Relaxed structures from a DFT study of H2S adsorbed on amorphous Al2O3 with 7.2 F per nm²

They can include metastable forms and reference structures, such as a clean host or a free molecule. Learned potentials proposed many of the starting structures, and made any amorphous part.

A slab (Al36F8H8O53S), relaxed in r2SCAN+rVV10 with the first 52 atoms held:
106
Lattice="10.3634 0 0 -0.0736 10.699 0 0 0 28" pbc="T T F"
H 0.559 4.656 5
H 9.607 0.713 5.199
H 5.632 10.403 5.731
O 0.467 5.129 5.829
O 9.748 10.666 5.761
H 9.216 6.821 6.071
O 5.081 10.394 6.52
H 5.85 3.325 6.611
H 1.074 0.032 6.696
O 8.667 6.339 6.703
O 9.895 2.857 6.856
O 7.309 9.059 6.923
O 7.394 1.112 7.008
O 5.21 2.731 7.013
O 2.407 3.369 7.13
Al 9.449 4.684 7.081
Al 1.776 5.05 7.104
O 2.843 6.349 7.106
Al 8.641 10.293 7.097
O 1.708 0.529 7.281
Al 1.059 2.227 7.485
Al 5.694 1.061 7.626
O 7.882 4.029 7.639
O 9.609 8.793 7.656
Al 8.473 2.212 7.85
Al 5.698 9.097 7.78
Al 8.071 7.673 7.858
O 3.776 9.044 8.201
Al 3.864 3.176 8.336
O 0.419 4.942 8.326
O 9.387 0.712 8.424
Al 3.141 7.388 8.432
O 4.031 1.361 8.509
O 6.329 7.542 8.528
Al 2.936 10.63 8.5
O 5.972 10.427 8.972
Al 6.879 4.149 9.114
O 0.801 2.328 9.245
O 5.134 4.168 9.174
Al 10.305 8.272 9.16
O 1.593 7.613 9.329
O 9.011 7.104 9.36
O 7.605 2.534 9.503
O 2.728 4.054 9.619
Al 0.226 0.58 9.739
O 4.096 6.629 9.674
Al 0.954 4.024 9.782
O 1.936 10.629 9.955
O 7.274 5.504 10.122
Al 5.875 6.843 10.183
O 9.971 9.604 10.252
Al 4.009 4.947 10.604
Al 8.878 5.942 10.708
Al 5.891 10.094 10.682
O 10.068 4.603 10.892
Al 8.132 1.843 11.045
Al 1.991 7.237 11.04
O 9.811 1.268 11.229
O 6.341 8.378 11.209
O 7.013 0.563 11.469
O 2.485 5.627 11.53
O 5.217 5.714 11.64
O 0.307 7.432 11.65
Al 2.601 10.427 11.685
O 4.458 10.552 11.658
Al 10.076 9.137 11.901
O 2.772 8.526 11.978
O 8.053 3.239 12.118
O 2.296 1.426 12.329
O 5.22 2.493 12.305
O 8.612 5.899 12.534
O 0.902 10.176 12.588
Al 9.551 4.276 12.719
Al 0.448 1.194 12.753
Al 5.747 0.693 12.938
F 0.415 2.996 12.949
O 8.839 8.509 12.938
Al 7.055 8.488 12.952
Al 3.615 2.325 13.052
Al 6.636 3.165 13.202
Al 2.267 5.22 13.269
Al 9.975 6.955 13.34
Al 5.142 5.95 13.373
O 0.556 5.426 13.47
O 3.216 3.871 13.592
Al 2.769 8.135 13.719
O 6.596 9.994 13.679
O 6.483 7.062 13.81
O 3.476 6.517 13.854
O 9.517 1.153 14.049
O 6.174 4.647 14
F 4.27 1.027 14.057
O 6.822 1.678 14.081
F 1.068 7.87 14.147
Al 7.669 5.649 14.325
O 8.717 4.088 14.413
Al 7.91 0.386 14.671
F 3.431 9.298 14.656
F 9.037 6.738 14.851
Al 9.408 2.612 15.14
F 8.214 9.86 15.749
F 0.486 2.953 15.874
F 8.288 1.772 16.138
H 7.387 7.286 16.725
S 6.987 5.997 16.751
H 8.135 5.585 17.32

A slab (Al36F8H8O53S), relaxed in r2SCAN+rVV10 with the first 52 atoms held:
106
Lattice="10.3634 0 0 -0.0736 10.699 0 0 0 28" pbc="T T F"
H 0.559 4.656 5
H 9.607 0.713 5.199
H 5.632 10.403 5.731
O 0.467 5.129 5.829
O 9.748 10.666 5.761
H 9.216 6.821 6.071
O 5.081 10.394 6.52
H 5.85 3.325 6.611
H 1.074 0.032 6.696
O 8.667 6.339 6.703
O 9.895 2.857 6.856
O 7.309 9.059 6.923
O 7.394 1.112 7.008
O 5.21 2.731 7.013
O 2.407 3.369 7.13
Al 9.449 4.684 7.081
Al 1.776 5.05 7.104
O 2.843 6.349 7.106
Al 8.641 10.293 7.097
O 1.708 0.529 7.281
Al 1.059 2.227 7.485
Al 5.694 1.061 7.626
O 7.882 4.029 7.639
O 9.609 8.793 7.656
Al 8.473 2.212 7.85
Al 5.698 9.097 7.78
Al 8.071 7.673 7.858
O 3.776 9.044 8.201
Al 3.864 3.176 8.336
O 0.419 4.942 8.326
O 9.387 0.712 8.424
Al 3.141 7.388 8.432
O 4.031 1.361 8.509
O 6.329 7.542 8.528
Al 2.936 10.63 8.5
O 5.972 10.427 8.972
Al 6.879 4.149 9.114
O 0.801 2.328 9.245
O 5.134 4.168 9.174
Al 10.305 8.272 9.16
O 1.593 7.613 9.329
O 9.011 7.104 9.36
O 7.605 2.534 9.503
O 2.728 4.054 9.619
Al 0.226 0.58 9.739
O 4.096 6.629 9.674
Al 0.954 4.024 9.782
O 1.936 10.629 9.955
O 7.274 5.504 10.122
Al 5.875 6.843 10.183
O 9.971 9.604 10.252
Al 4.009 4.947 10.604
Al 8.882 5.942 10.689
Al 5.885 10.091 10.682
O 10.069 4.612 10.881
Al 8.131 1.834 11.045
Al 1.984 7.244 11.046
O 9.811 1.267 11.224
O 6.333 8.376 11.208
O 7.018 0.549 11.471
O 2.476 5.631 11.529
O 5.212 5.703 11.651
O 0.306 7.434 11.664
Al 2.598 10.432 11.689
O 4.457 10.555 11.66
Al 10.062 9.14 11.906
O 2.767 8.529 11.995
O 8.048 3.25 12.092
O 2.307 1.421 12.347
O 5.239 2.487 12.315
O 8.613 5.894 12.505
O 0.894 10.178 12.588
Al 9.57 4.258 12.688
Al 0.438 1.198 12.763
Al 5.77 0.693 12.939
F 0.462 3.019 12.877
O 8.824 8.478 12.926
Al 7.041 8.494 12.96
Al 3.63 2.327 13.052
Al 6.659 3.158 13.214
Al 2.25 5.219 13.265
Al 5.101 5.927 13.388
Al 9.962 6.97 13.37
O 0.539 5.436 13.478
O 3.256 3.898 13.557
Al 2.741 8.139 13.734
O 6.566 9.981 13.699
O 6.469 7.039 13.784
O 3.447 6.521 13.866
O 9.517 1.209 14.031
O 6.178 4.646 14.026
F 4.282 1.035 14.073
O 6.842 1.678 14.081
Al 7.681 5.641 14.113
F 1.04 7.878 14.175
O 8.697 4.083 14.362
F 3.418 9.284 14.695
Al 7.851 0.378 14.802
F 8.922 6.683 14.861
Al 9.422 2.631 15.121
F 8.549 9.783 15.543
F 0.517 3.026 15.795
H 4.969 10.113 15.997
F 8.355 1.766 16.163
S 5.952 0.09 16.723
H 6.444 9.666 17.192
